Relaxed surfaces of AgScO2 (R-3m)

Miller indices refer to the conventional cell with roughly a = 3.2 Å, c = 18.5 Å. A slab's termination, or an adsorbate's site, needn't be the most stable one. Unless it was free, the lattice is the bulk crystal's, which may come from another functional.

A (01-12) slab (6 Ag, 12 O and 6 Sc atoms), relaxed in r2SCAN:
24
Lattice="3.2037 0 0 0 6.4711 0 0 0 29.3802" pbc="T T F"
O 0 2.929 7.568
Ag 0 4.903 8.15
Sc 1.602 1.868 8.153
O 0 0.461 8.59
O 1.602 2.088 10.166
Sc 0 0.79 10.678
Ag 1.602 4.077 10.742
O 1.602 6.065 11.304
O 0 1.305 12.752
Sc 1.602 0.081 13.369
Ag 0 3.294 13.356
O 0 5.287 13.952
O 1.602 0.517 15.428
Ag 1.602 2.51 16.024
Sc 0 5.723 16.011
O 1.602 4.5 16.629
O 0 6.211 18.076
Ag 0 1.727 18.638
Sc 1.602 5.015 18.702
O 0 3.717 19.214
O 1.602 5.344 20.79
Ag 1.602 0.901 21.231
Sc 0 3.937 21.227
O 1.602 2.876 21.812
